Relaxed point defects in Y2HfO5 (Pnma)

Each is one defect in a periodic cell, named by the atoms that it adds and removes. Nearby atoms may have rearranged, and its site needn't be the most stable one. Unless it was free, the lattice is the bulk crystal's, which may come from another functional.

Y in place of one O atom (Hf16O79Y33, charge +4, atomic moments summing to 0.6 μB), loosely relaxed in r2SCAN:
128
Lattice="7.4844 -7.4606 0 7.4844 7.4606 0 0 0 15.6962" pbc="T T T"
O 8.55 -4.724 0.101
O 8.762 -1.029 0.11
O 1.068 -0.866 0.101
O 6.571 0.933 0.059
O 8.761 2.894 0.11
O 4.285 -0.625 0.4
O 4.283 2.489 0.4
O 11.917 -1.014 0.612
O 11.917 2.878 0.61
Hf 4.655 -2.668 1.074
Hf 12.14 0.933 1.12
Hf 4.656 4.532 1.074
Y 8.044 -6.527 1.514
Y 8.13 -2.803 1.525
Y 8.293 0.933 1.519
Y 8.131 4.669 1.524
Hf 4.699 0.932 1.577
O 10.495 -2.908 2.333
O 3.009 -2.689 2.333
O 10.495 0.933 2.395
O 2.999 0.932 2.523
O 5.942 -2.699 2.626
O 5.944 4.565 2.625
O 13.444 0.933 2.659
O 8.168 -4.662 2.848
O 8.229 -0.953 2.845
O 6.139 0.932 2.845
O 8.229 2.818 2.843
O 8.168 6.529 2.848
Y 10.205 -0.958 3.754
Y 10.204 2.823 3.754
Y 10.118 -4.636 3.88
Y 2.634 -0.96 3.88
Y 6.386 -4.682 4.103
Y 13.871 -0.911 4.105
Y 6.499 -0.968 4.228
Y 6.5 2.834 4.227
O 4.485 -0.949 5.019
O 11.931 -0.913 5.048
O 4.485 2.814 5.017
O 11.93 2.779 5.049
O 9.7 -2.779 5.174
O 2.209 0.933 5.193
O 9.695 0.932 5.162
O 9.7 4.645 5.174
O 6.769 -6.526 5.445
O 6.757 -2.893 5.458
O 6.729 0.934 5.509
O 6.758 4.76 5.457
Y 4.437 -2.835 6.459
Y 11.921 -2.76 6.458
Y 4.487 0.933 6.459
Y 11.912 0.933 6.476
Hf 8.413 -6.527 6.745
Hf 8.405 -2.811 6.739
Hf 8.429 0.933 6.715
Hf 8.405 4.677 6.739
O 8.039 -0.934 7.234
O 8.039 2.8 7.233
O 8.324 -4.672 7.449
O 8.325 6.538 7.449
O 4.808 -4.677 7.804
O 4.781 -0.985 7.777
O 12.292 -0.918 7.804
O 4.781 2.852 7.776
O 10.133 -2.702 7.889
O 2.709 0.933 7.857
O 10.118 0.933 7.924
O 10.133 4.567 7.889
O 6.791 -6.528 8.328
O 6.847 -2.844 8.361
O 6.721 0.933 8.428
O 6.849 4.71 8.362
Hf 6.536 -0.968 8.896
Hf 6.536 2.834 8.896
Hf 6.522 -4.682 8.98
Hf 14.006 -0.913 8.98
Y 2.861 -0.961 9.1
Y 2.862 2.826 9.1
Y 10.534 -0.927 9.273
Y 10.535 2.792 9.273
O 8.172 -0.902 10.248
O 8.171 2.766 10.248
O 8.151 -4.697 10.287
O 8.153 6.562 10.287
O 5.212 -4.634 10.517
O 5.28 -1.026 10.482
O 12.696 -0.963 10.517
O 2.963 0.932 10.54
O 5.279 2.891 10.481
O 2.955 -2.781 10.661
O 10.439 -2.815 10.661
O 10.479 0.932 10.702
Y 4.87 0.932 11.41
Y 8.456 -2.799 11.516
Y 8.455 4.662 11.515
Y 1.061 0.932 11.617
Y 8.526 0.932 11.562
Y 4.731 -2.753 11.917
Y 12.307 0.932 11.888
Y 4.731 4.617 11.918
O 6.76 -6.528 12.895
O 6.712 -2.718 12.881
O 6.711 4.58 12.88
O 8.802 -4.572 13.047
O 1.318 -1.028 13.047
O 6.682 0.932 12.972
O 9.065 -0.944 13.07
O 9.064 2.806 13.069
O 4.219 -0.69 13.162
O 4.216 2.552 13.161
O 12.035 -0.917 13.284
O 12.035 2.781 13.283
Y 6.684 -4.672 14.271
Y 7.192 -1.084 14.294
Y 7.192 2.948 14.294
Y 6.686 6.536 14.271
Y 4.941 0.932 14.37
Hf 10.066 -4.61 14.525
Hf 2.583 -0.987 14.524
Hf 10.441 -0.944 14.579
Hf 10.44 2.808 14.578
O 10.792 -2.875 14.949
O 3.306 -2.722 14.949
O 10.694 0.932 15.143
O 6.434 -2.703 15.644
O 13.848 0.932 15.641
O 6.434 4.568 15.643

Y in place of one O atom (Hf16O79Y33, charge -2, atomic moments summing to 0.6 μB), loosely relaxed in r2SCAN:
128
Lattice="7.4844 -7.4606 0 7.4844 7.4606 0 0 0 15.6962" pbc="T T T"
O 6.564 0.924 0.043
O 8.484 -4.617 0.051
O 0.985 -0.952 0.089
O 8.768 -0.963 0.126
O 8.789 2.827 0.136
O 4.16 -0.531 0.224
O 4.21 2.41 0.212
O 12.049 -1.034 0.576
O 11.935 2.899 0.616
Hf 4.635 -2.448 1.123
Hf 12.173 0.917 1.093
Hf 4.637 4.297 1.168
Y 8.154 -6.505 1.488
Y 8.156 -2.828 1.501
Y 8.123 4.699 1.548
Y 8.25 0.925 1.552
Hf 4.721 0.943 1.68
O 2.938 -2.773 2.295
O 10.464 -2.794 2.375
O 2.861 0.939 2.417
O 10.498 0.917 2.37
O 6.002 -2.961 2.618
O 13.477 0.942 2.652
O 6.035 4.821 2.655
O 8.242 -4.671 2.84
O 8.214 -1.001 2.843
O 6.331 0.936 2.812
O 8.224 2.857 2.854
O 8.235 6.567 2.851
Y 10.19 -0.98 3.728
Y 10.21 2.848 3.698
Y 10.27 -4.659 3.769
Y 2.78 -0.929 3.759
Y 6.29 -1.016 3.954
Y 6.301 2.873 3.977
Y 6.428 -4.675 4.05
Y 13.909 -0.903 4.063
O 11.939 -0.899 5.035
O 11.942 2.784 5.03
O 2.213 0.928 5.14
O 9.709 0.947 5.145
O 9.72 -2.753 5.163
O 4.456 -0.963 5.208
O 4.462 2.814 5.209
O 9.717 4.614 5.155
O 6.755 -6.516 5.49
O 6.738 -2.892 5.451
O 6.7 0.914 5.476
O 6.731 4.775 5.469
Y 11.871 0.946 6.417
Y 4.466 -2.833 6.482
Y 11.938 -2.76 6.463
Y 4.615 0.922 6.557
Hf 8.368 0.935 6.619
Hf 8.392 -2.784 6.667
Hf 0.971 0.933 6.674
Hf 8.393 4.65 6.665
O 8.085 -0.916 7.285
O 8.041 2.785 7.254
O 8.371 -4.656 7.398
O 8.36 6.522 7.395
O 4.837 -4.722 7.817
O 10.125 -2.672 7.85
O 12.308 -0.867 7.796
O 2.723 0.925 7.832
O 4.768 -1.042 7.915
O 10.097 0.953 7.892
O 4.765 2.899 7.891
O 10.118 4.532 7.878
O 6.836 -2.851 8.335
O 6.917 -6.522 8.416
O 6.605 0.924 8.362
O 6.84 4.717 8.363
Hf 6.584 -0.983 8.936
Hf 6.555 2.837 8.914
Hf 6.546 -4.681 9.025
Hf 13.995 -0.903 9.002
Y 10.237 -4.618 9.05
Y 2.753 -0.974 9.06
Y 10.501 -0.91 9.246
Y 10.535 2.78 9.275
O 8.245 -0.888 10.244
O 8.228 2.76 10.226
O 8.18 -4.639 10.294
O 8.149 6.495 10.284
O 5.22 -4.665 10.528
O 12.682 -0.904 10.51
O 2.923 0.912 10.504
O 10.484 -2.826 10.555
O 5.437 -1.008 10.575
O 5.414 2.853 10.556
O 2.978 -2.767 10.666
O 10.469 0.942 10.695
Y 4.822 0.926 11.448
Y 8.524 0.929 11.621
Y 8.466 4.63 11.576
Y 8.602 -2.801 11.695
Y 1.062 0.896 11.732
Y 4.76 -2.689 11.965
Y 12.257 0.915 11.955
Y 4.688 4.552 11.957
O 6.69 -6.598 12.911
O 6.75 -2.66 12.918
O 6.699 4.531 12.917
O 8.623 -4.689 13.019
O 1.251 -1.062 13.024
O 6.651 0.963 12.957
O 9.053 -0.762 13.105
O 4.179 -0.731 13.076
O 4.172 2.585 13.06
O 9.09 2.815 13.097
O 12.028 -0.995 13.281
O 12.038 2.826 13.277
Y 6.661 -4.654 14.308
Y 7.179 -0.979 14.334
Y 7.196 2.873 14.334
Hf 10.022 -4.562 14.428
Y 4.813 0.945 14.399
Y 6.601 6.478 14.357
Hf 2.52 -0.935 14.517
Hf 10.476 -1.043 14.634
Hf 10.497 2.829 14.671
O 3.317 -2.692 14.975
O 10.813 0.898 15.053
O 10.716 -2.895 15.296
O 13.888 0.956 15.629
O 6.398 -2.574 15.673
O 6.418 4.427 15.693

Y in place of one Hf atom (Hf15O80Y33, charge -1), loosely relaxed in r2SCAN:
128
Lattice="7.4844 -7.4606 0 7.4844 7.4606 0 0 0 15.6962" pbc="T T T"
O 8.553 -4.673 0.069
O 1.07 -0.927 0.069
O 8.545 -0.936 0.057
O 8.546 2.799 0.057
O 4.445 -0.937 0.503
O 11.923 -0.935 0.494
O 4.445 2.799 0.502
O 11.925 2.797 0.492
Hf 4.683 -2.801 1.118
Hf 4.69 0.932 1.115
Hf 12.16 0.932 1.104
Hf 4.682 4.663 1.118
Y 8.205 -6.53 1.406
Y 8.214 -2.804 1.399
Y 8.207 0.931 1.392
Y 8.213 4.667 1.4
O 3.055 -2.814 2.408
O 10.539 -2.782 2.408
O 3.04 0.931 2.362
O 10.543 0.931 2.422
O 6.003 -2.795 2.642
O 13.49 0.932 2.614
O 6.003 4.657 2.642
O 5.998 0.932 2.653
O 8.243 -4.666 2.823
O 8.236 -0.935 2.802
O 8.237 2.796 2.8
O 8.243 6.528 2.825
Y 10.215 -4.683 3.777
Y 2.73 -0.914 3.781
Y 10.178 -0.946 3.787
Y 10.179 2.808 3.784
Y 6.426 -4.675 4.042
Y 13.912 -0.922 4.045
Y 6.474 -0.951 4.088
Y 6.475 2.814 4.085
O 4.534 -0.98 5.018
O 11.962 -0.957 5.019
O 4.534 2.841 5.017
O 11.961 2.819 5.019
O 2.424 0.933 5.105
O 9.727 -2.831 5.199
O 9.73 0.932 5.19
O 9.727 4.692 5.2
O 6.648 -6.528 5.367
O 6.82 -2.859 5.432
O 6.804 0.932 5.413
O 6.82 4.719 5.432
Y 4.481 0.932 6.444
Y 11.977 0.932 6.442
Y 4.495 -2.817 6.47
Y 11.982 -2.782 6.47
Y 0.945 0.932 6.721
Hf 8.43 0.932 6.732
Hf 8.436 -2.808 6.756
Hf 8.436 4.672 6.757
O 8.158 -0.937 7.329
O 8.158 2.8 7.329
O 8.322 -4.592 7.599
O 8.313 6.457 7.591
O 4.822 -4.687 7.784
O 4.801 -0.953 7.772
O 12.309 -0.911 7.783
O 4.8 2.815 7.773
O 10.204 -2.728 7.899
O 2.828 0.929 7.941
O 10.149 0.932 7.918
O 10.202 4.593 7.901
O 6.726 -2.792 8.327
O 6.763 0.931 8.328
O 6.726 4.654 8.33
O 6.722 -6.528 8.404
Hf 6.555 -4.658 8.989
Hf 6.52 -0.932 8.958
Hf 6.519 2.794 8.959
Hf 6.557 6.521 8.987
Y 2.958 -0.932 9.172
Y 10.537 -0.928 9.245
Y 2.951 2.794 9.164
Y 10.535 2.79 9.245
O 8.154 -0.935 10.266
O 8.154 2.797 10.266
O 8.114 -4.657 10.357
O 8.118 6.52 10.354
O 5.196 -4.653 10.502
O 5.221 -0.924 10.498
O 12.682 -0.945 10.502
O 5.225 2.786 10.501
O 2.973 -2.796 10.663
O 10.457 -2.801 10.662
O 2.953 0.934 10.666
O 10.465 0.93 10.68
Y 8.513 -2.791 11.632
Y 1.024 0.931 11.647
Y 8.498 0.931 11.606
Y 8.513 4.654 11.63
Y 4.767 -2.792 11.903
Y 4.756 0.933 11.894
Y 12.259 0.93 11.918
Y 4.768 4.654 11.902
O 6.719 -6.529 12.896
O 6.719 -2.791 12.884
O 6.714 0.931 12.873
O 6.72 4.655 12.884
O 8.953 -0.927 13.047
O 8.954 2.788 13.047
O 8.953 -4.654 13.069
O 1.467 -0.944 13.069
O 4.422 -0.939 13.267
O 11.903 -0.937 13.269
O 4.422 2.803 13.267
O 11.904 2.798 13.269
Y 6.761 -4.662 14.302
Y 6.753 -0.933 14.295
Y 6.753 2.796 14.295
Y 6.761 6.525 14.302
Hf 10.288 -4.662 14.574
Hf 2.803 -0.936 14.574
Hf 10.28 -0.934 14.569
Hf 10.281 2.796 14.568
O 3.048 -2.802 15.185
O 10.529 -2.797 15.187
O 3.079 0.931 15.154
O 10.526 0.931 15.184
O 6.427 -2.803 15.635
O 6.428 0.932 15.631
O 13.903 0.931 15.627
O 6.427 4.665 15.635

Hf in place of one O atom (Hf17O79Y32, charge +2), loosely relaxed in r2SCAN:
128
Lattice="7.4844 -7.4606 0 7.4844 7.4606 0 0 0 15.6962" pbc="T T T"
O 8.517 -4.696 0.096
O 8.764 -1.026 0.118
O 1.042 -0.876 0.084
O 4.258 -0.526 0.138
O 8.732 2.861 0.118
O 4.303 2.389 0.283
O 11.902 -1.031 0.638
O 11.868 2.914 0.66
Hf 4.649 4.484 1.037
Hf 4.646 -2.482 1.13
Hf 12.127 0.965 1.111
Y 8.064 -6.526 1.52
Y 8.101 -2.846 1.533
Y 8.246 0.947 1.531
Y 8.131 4.671 1.528
Hf 4.708 0.779 1.659
O 10.492 -2.936 2.307
O 2.931 -2.736 2.285
O 10.457 0.912 2.373
O 2.956 1.01 2.484
O 5.978 -2.964 2.634
O 5.944 4.566 2.609
O 13.434 0.929 2.657
O 8.188 -0.976 2.825
O 6.22 1.087 2.813
O 8.186 6.54 2.843
O 8.198 -4.696 2.867
O 8.255 2.842 2.866
Y 10.17 -0.965 3.734
Y 10.245 2.85 3.693
Y 2.726 -0.954 3.799
Y 10.143 -4.647 3.876
Y 6.314 -1.01 4.008
Y 6.396 -4.685 4.093
Y 13.874 -0.916 4.083
Y 6.514 2.841 4.229
O 11.917 -0.927 5.02
O 4.502 2.814 5.053
O 11.932 2.769 5.061
O 9.698 -2.776 5.172
O 4.443 -0.963 5.156
O 2.214 0.945 5.18
O 9.704 0.907 5.154
O 9.717 4.621 5.158
O 6.736 -2.868 5.45
O 6.756 -6.568 5.466
O 6.715 0.882 5.484
O 6.754 4.783 5.466
Y 11.906 -2.759 6.448
Y 11.879 0.927 6.444
Y 4.459 -2.835 6.483
Y 4.535 0.911 6.5
Hf 8.373 -2.789 6.709
Hf 0.939 0.927 6.717
Hf 8.399 0.91 6.667
Hf 8.424 4.67 6.707
O 8.004 2.786 7.179
O 8.099 -0.929 7.335
O 8.305 -4.662 7.404
O 8.36 6.531 7.44
O 4.818 -4.716 7.818
O 12.292 -0.912 7.803
O 4.782 2.882 7.804
O 10.123 -2.708 7.883
O 4.764 -1.002 7.863
O 2.71 0.95 7.857
O 10.102 0.952 7.917
O 10.127 4.537 7.895
O 6.816 -2.844 8.345
O 6.846 -6.534 8.374
O 6.653 0.931 8.402
O 6.886 4.709 8.379
Hf 6.546 -0.971 8.926
Hf 6.542 2.838 8.9
Hf 6.529 -4.685 8.988
Hf 14.005 -0.918 8.991
Y 2.807 -0.956 9.083
Y 2.848 2.835 9.093
Y 10.5 -0.921 9.252
Y 10.544 2.782 9.28
O 8.187 2.743 10.249
O 8.169 -4.667 10.279
O 8.188 -0.887 10.276
O 8.158 6.552 10.284
O 5.222 -4.63 10.532
O 12.699 -0.958 10.526
O 2.975 0.932 10.538
O 5.314 2.906 10.505
O 5.357 -1.031 10.553
O 2.972 -2.769 10.67
O 10.449 -2.808 10.667
O 10.473 0.929 10.715
Y 4.885 0.937 11.443
Y 8.471 -2.795 11.547
Y 8.469 4.663 11.525
Y 8.542 0.936 11.622
Y 1.086 0.94 11.654
Y 12.296 0.94 11.92
Y 4.735 4.623 11.939
Y 4.735 -2.734 11.955
O 6.758 -6.508 12.899
O 6.722 -2.734 12.904
O 6.721 4.601 12.874
O 8.845 -4.579 13.024
O 1.331 -1.005 12.999
O 6.632 0.945 13.034
O 9.069 -0.936 13.086
O 9.066 2.817 13.088
O 4.341 -0.596 13.183
O 4.358 2.51 13.217
O 12.04 -0.915 13.288
O 12.029 2.793 13.296
Y 6.665 -4.655 14.294
Y 7.165 -1.063 14.313
Y 7.161 2.941 14.282
Y 6.688 6.543 14.272
Hf 4.869 0.946 14.423
Hf 2.564 -0.891 14.517
Hf 10.058 -4.688 14.553
Hf 10.448 -0.967 14.616
Hf 10.458 2.856 14.647
O 10.862 -2.908 14.906
O 3.337 -2.667 14.916
O 10.739 0.934 15.1
O 13.837 0.939 15.638
O 6.432 4.571 15.63
O 6.407 -2.654 15.672
O 6.5 0.889 15.693

Hf in place of one O atom (Hf17O79Y32, charge +4), loosely relaxed in r2SCAN:
128
Lattice="7.4844 -7.4606 0 7.4844 7.4606 0 0 0 15.6962" pbc="T T T"
O 8.561 -0.865 0.017
O 8.561 2.732 0.017
O 8.468 -4.507 0.065
O 8.469 6.373 0.065
O 4.7 -4.684 0.35
O 12.183 -0.91 0.35
Y 8.276 -6.528 0.925
Hf 4.681 -2.815 1.045
Hf 12.166 -2.779 1.045
Hf 12.296 0.933 1.101
O 3.972 -0.936 1.166
O 3.972 2.802 1.162
Y 8.175 -2.612 1.344
Hf 4.626 0.933 1.257
Y 8.175 4.479 1.345
Y 8.056 0.933 1.365
O 10.563 -2.391 2.341
O 10.562 4.259 2.341
O 10.822 0.933 2.508
O 13.835 0.933 2.529
O 5.995 -2.741 2.621
O 5.996 4.607 2.622
O 5.964 0.932 2.714
O 8.217 -0.834 2.794
O 8.216 2.699 2.793
O 2.897 0.933 2.905
O 8.391 -4.634 3.106
O 8.392 6.501 3.107
Y 10.538 -4.199 3.563
Y 3.054 -1.396 3.564
Hf 1.087 0.933 3.762
Y 10.167 -0.797 3.855
Y 10.166 2.663 3.854
Y 6.312 -4.451 4.017
Y 13.797 -1.146 4.019
Y 6.503 -0.885 4.147
Y 6.501 2.75 4.145
O 4.517 -0.947 5.057
O 11.997 -0.895 5.089
O 4.515 2.809 5.056
O 11.997 2.758 5.088
O 7.037 -6.527 5.192
O 9.781 -2.716 5.159
O 9.679 0.933 5.242
O 9.781 4.578 5.159
O 6.803 -2.793 5.405
O 6.802 4.656 5.406
O 6.788 0.933 5.469
Y 4.629 0.932 6.542
Y 4.51 -2.801 6.559
Y 11.994 -2.797 6.559
Y 11.94 0.932 6.565
Hf 8.463 -2.809 6.701
Hf 8.463 4.672 6.701
Hf 8.4 -6.528 6.841
Hf 8.417 0.933 6.814
O 8.147 -0.962 7.335
O 8.146 2.826 7.335
O 8.198 -4.653 7.412
O 8.2 6.516 7.413
O 4.759 -4.664 7.822
O 4.792 -0.926 7.835
O 12.243 -0.933 7.821
O 2.7 0.932 7.761
O 4.792 2.79 7.835
O 10.156 -2.802 7.891
O 10.14 0.933 7.932
O 10.156 4.664 7.891
O 6.65 -6.529 8.181
O 6.699 -2.809 8.301
O 6.747 0.932 8.337
O 6.699 4.673 8.302
Hf 6.522 -4.662 8.954
Hf 6.544 -0.951 8.985
Hf 14.006 -0.935 8.953
Hf 6.544 2.814 8.985
Y 2.958 -0.927 9.204
Y 2.959 2.791 9.205
Y 10.483 -0.955 9.264
Y 10.484 2.819 9.266
O 8.196 -0.956 10.246
O 8.195 2.822 10.247
O 8.137 -4.697 10.266
O 8.139 6.563 10.265
O 5.222 -4.632 10.499
O 12.708 -0.964 10.499
O 2.973 -2.751 10.644
O 10.457 -2.844 10.644
O 5.268 -0.929 10.551
O 2.979 0.931 10.604
O 10.478 0.932 10.641
O 5.266 2.793 10.551
Y 8.509 -2.825 11.602
Y 1.031 0.933 11.642
Y 8.532 0.933 11.565
Y 8.509 4.691 11.602
Y 4.763 -2.772 11.88
Y 4.757 0.932 11.894
Y 12.284 0.932 11.851
Y 4.763 4.637 11.88
O 6.745 0.933 12.835
O 6.719 -6.527 12.864
O 6.719 -2.781 12.872
O 6.72 4.646 12.871
O 9.016 -4.656 13.036
O 1.527 -0.939 13.037
O 8.996 -0.922 13.026
O 8.998 2.788 13.025
O 11.921 -0.94 13.232
O 11.922 2.805 13.232
O 4.449 -0.87 13.41
O 4.451 2.736 13.41
Y 6.814 -0.9 14.167
Y 6.814 2.766 14.167
Y 6.581 -4.606 14.287
Y 6.582 6.471 14.287
Hf 10.322 -0.903 14.532
Hf 10.323 2.769 14.532
Hf 10.238 -4.643 14.569
Hf 2.752 -0.951 14.569
O 3.146 -2.808 15.158
O 10.63 -2.786 15.158
O 10.631 0.933 15.212
O 2.853 0.933 15.34
O 13.982 0.932 15.498
O 6.357 -2.566 15.623
O 6.359 4.433 15.623
O 6.19 0.932 15.677

Hf in place of one O atom (Hf17O79Y32, charge +6), loosely relaxed in r2SCAN:
128
Lattice="7.4844 -7.4606 0 7.4844 7.4606 0 0 0 15.6962" pbc="T T T"
O 11.983 -0.969 0.441
O 11.976 2.814 0.421
Hf 4.704 0.924 0.988
Hf 12.097 0.926 1.047
Hf 4.585 -2.765 1.129
Hf 12.078 -2.849 1.165
Y 8.441 0.928 1.2
Y 7.991 -6.526 1.28
Y 8.05 -2.702 1.305
Y 8.04 4.554 1.32
O 3.882 -0.835 1.467
O 3.934 2.665 1.599
O 10.383 -2.428 2.336
O 10.379 4.283 2.326
O 10.491 0.932 2.369
O 13.439 0.941 2.567
O 8.201 -4.656 2.699
O 5.931 -2.834 2.676
O 8.094 -0.843 2.717
O 8.074 2.694 2.732
O 5.955 4.711 2.691
O 8.21 6.532 2.705
O 5.533 0.819 2.844
Y 10.067 -4.157 3.575
Y 2.592 -1.442 3.556
Y 10.088 -0.774 3.806
Y 10.087 2.637 3.804
Y 6.362 -4.722 3.971
Y 13.85 -0.855 3.971
Y 6.588 -1.204 4.175
Y 6.627 3.094 4.251
Hf 4.427 0.941 4.411
O 2.376 0.952 4.696
O 4.434 2.923 4.849
O 4.401 -1.034 4.882
O 9.183 0.93 5.009
O 9.622 -2.648 5.129
O 11.909 -0.765 5.061
O 11.907 2.649 5.061
O 9.597 4.522 5.107
O 6.91 -6.518 5.334
O 6.172 0.939 5.407
O 6.702 -3.009 5.465
O 6.7 4.916 5.483
Y 4.398 -2.923 6.434
Y 11.87 -2.655 6.432
Hf 1.144 0.94 6.463
Y 12.319 0.938 6.62
Hf 8.364 -2.795 6.748
Hf 8.371 4.678 6.75
Hf 8.506 0.939 6.829
O 7.749 2.769 6.937
O 7.765 -0.889 6.992
O 8.407 -4.741 7.304
O 0.93 -0.839 7.312
Y 4.976 0.933 7.281
O 2.856 0.94 7.663
O 4.905 -4.568 7.815
O 10.093 -2.634 7.835
O 12.385 -1.016 7.817
O 10.207 0.945 7.813
O 10.097 4.505 7.829
O 4.865 -1.13 7.991
O 4.864 3.003 7.983
O 6.7 -6.525 8.176
O 7.114 -2.859 8.517
O 7.116 4.73 8.509
O 6.768 0.941 8.578
Hf 6.612 -4.708 9
Hf 6.612 6.578 8.997
Y 10.272 -4.62 9.09
Y 2.787 -0.967 9.091
Hf 6.668 -1.029 9.116
Hf 6.66 2.904 9.117
Y 10.648 -0.965 9.34
Y 10.652 2.835 9.341
O 8.248 -4.765 10.24
O 8.421 -0.913 10.167
O 8.418 2.786 10.162
O 8.246 6.625 10.245
O 5.302 -4.649 10.508
O 12.789 -0.949 10.507
O 3.111 0.932 10.482
O 10.537 -2.893 10.601
O 3.054 -2.698 10.6
O 10.594 0.934 10.625
O 5.577 -0.98 10.744
O 5.571 2.848 10.739
Y 8.559 -2.811 11.583
Y 1.145 0.93 11.631
Y 8.627 0.935 11.568
Y 8.566 4.681 11.593
Y 4.853 0.931 11.898
Y 12.351 0.93 11.903
Y 4.797 4.599 11.946
Y 4.792 -2.728 11.954
O 6.81 -6.534 12.899
O 9.079 -4.652 12.917
O 6.78 -2.841 12.887
O 1.613 -0.938 12.934
O 6.849 0.932 12.861
O 6.784 4.705 12.892
O 9.064 -1.002 12.981
O 9.058 2.853 12.976
O 11.962 -0.924 13.264
O 11.961 2.777 13.256
O 4.495 -0.847 13.414
O 4.488 2.722 13.401
Y 6.865 -0.94 14.14
Y 6.865 2.802 14.143
Y 6.605 -4.651 14.283
Y 6.61 6.51 14.289
Hf 10.182 -4.686 14.504
Hf 2.707 -0.905 14.535
Hf 10.348 2.836 14.543
Hf 10.351 -0.992 14.553
O 3.187 -2.712 15.13
O 10.667 -2.906 15.168
O 10.44 0.922 15.207
O 3.115 0.949 15.284
O 8.433 -4.628 15.645
O 6.237 -2.554 15.648
O 13.818 0.928 15.583
O 8.583 -0.989 15.654
O 6.378 0.933 15.682
O 8.586 2.846 15.657
O 6.23 4.395 15.662
O 8.434 6.486 15.655

Hf in place of one O atom (Hf17O79Y32, charge -2), loosely relaxed in r2SCAN:
128
Lattice="7.4844 -7.4606 0 7.4844 7.4606 0 0 0 15.6962" pbc="T T T"
O 6.442 0.919 0.049
O 4.61 -0.945 0.199
O 4.613 2.8 0.265
O 11.906 -0.985 0.567
O 11.906 2.86 0.555
Hf 4.638 0.908 1.063
Hf 12.162 0.938 1.082
Hf 4.668 -2.706 1.202
Hf 4.679 4.593 1.22
Y 8.103 -6.528 1.322
Y 8.292 -2.79 1.271
Y 8.302 4.651 1.27
Y 8.164 0.946 1.461
O 10.479 0.934 2.306
O 2.984 -2.937 2.383
O 10.46 -2.658 2.385
O 8.2 -4.647 2.639
O 13.479 0.935 2.618
O 8.206 6.508 2.645
O 5.97 -2.859 2.724
O 6.028 0.992 2.719
O 5.963 4.659 2.75
O 8.196 -0.965 2.767
O 8.226 2.845 2.772
Y 10.207 -0.831 3.761
Y 10.237 2.704 3.752
Y 9.924 -4.3 3.894
Y 2.47 -1.284 3.891
Hf 4.424 0.961 3.991
Y 6.509 -4.717 4.117
Y 6.56 -1.179 4.15
Y 13.986 -0.883 4.105
Y 6.678 3.018 4.271
O 2.468 0.947 4.666
O 4.484 2.82 4.919
O 4.457 -0.888 5.036
O 9.42 0.943 4.978
O 11.969 -0.772 5.068
O 11.98 2.657 5.085
O 9.722 -2.468 5.227
O 9.708 4.339 5.21
O 6.522 0.925 5.326
O 6.772 -6.534 5.511
O 6.594 -2.894 5.541
O 6.589 4.811 5.558
Hf 1.188 0.936 6.293
Y 4.348 -2.877 6.42
Y 11.83 -2.713 6.396
Y 12.203 0.935 6.633
Hf 8.344 -3.06 6.695
Hf 8.429 0.932 6.668
Hf 8.347 4.94 6.692
Y 4.891 0.881 6.931
O 7.904 2.846 6.964
O 7.956 -0.976 7.059
O 2.832 0.925 7.618
O 8.219 -4.92 7.682
O 0.727 -0.67 7.681
O 4.788 -4.484 7.85
O 12.267 -1.109 7.839
O 10.112 0.948 7.822
O 10.031 -2.808 7.866
O 4.828 -1.078 7.946
O 4.826 2.912 7.885
O 10.02 4.661 7.867
O 6.733 0.929 8.316
O 6.983 4.725 8.449
O 6.978 -2.867 8.452
O 13.675 0.931 8.462
Hf 6.674 -1.003 8.946
Hf 6.64 2.863 8.923
Hf 6.538 -4.701 9.049
Y 10.188 -4.699 9.047
Hf 14.016 -0.901 9.042
Y 2.678 -0.904 9.059
Y 10.535 -0.983 9.289
Y 10.54 2.842 9.296
O 8.347 -0.913 10.175
O 8.327 2.767 10.156
O 8.12 -4.729 10.392
O 8.116 6.591 10.388
O 3.015 0.925 10.507
O 5.183 -4.615 10.573
O 10.483 -2.919 10.608
O 2.997 -2.678 10.608
O 12.668 -0.988 10.57
O 5.592 -0.936 10.636
O 10.524 0.928 10.637
O 5.545 2.804 10.599
Y 8.561 0.937 11.636
Y 8.547 4.64 11.649
Y 8.554 -2.788 11.655
Y 1.114 0.931 11.715
Y 4.872 0.927 11.772
Y 4.808 -2.717 11.873
Y 4.805 4.583 11.871
Y 12.249 0.935 11.968
O 6.742 -6.526 12.857
O 6.757 -2.739 12.918
O 9.143 -0.939 12.947
O 9.192 2.805 12.908
O 6.753 4.586 12.921
O 9.028 -4.649 13.031
O 1.512 -0.958 13.033
O 6.767 0.944 12.951
O 4.351 -0.852 13.189
O 4.379 2.715 13.222
O 11.993 -1.02 13.316
O 12.004 2.888 13.325
Y 6.713 -4.621 14.287
Y 6.728 6.487 14.278
Y 6.625 -0.913 14.401
Y 6.558 2.778 14.429
Hf 10.326 -0.954 14.576
Hf 2.801 -0.915 14.59
Hf 2.806 2.777 14.604
Hf 10.322 2.82 14.57
O 10.711 0.934 15.035
O 2.917 -2.762 15.269
O 10.43 -2.834 15.259
O 2.947 0.929 15.434
O 13.852 0.933 15.584
O 8.508 -4.691 15.663
O 6.434 -2.81 15.685
O 1.021 -0.898 15.664
O 8.562 -0.858 15.679
O 8.547 2.722 15.663
O 6.425 4.691 15.689
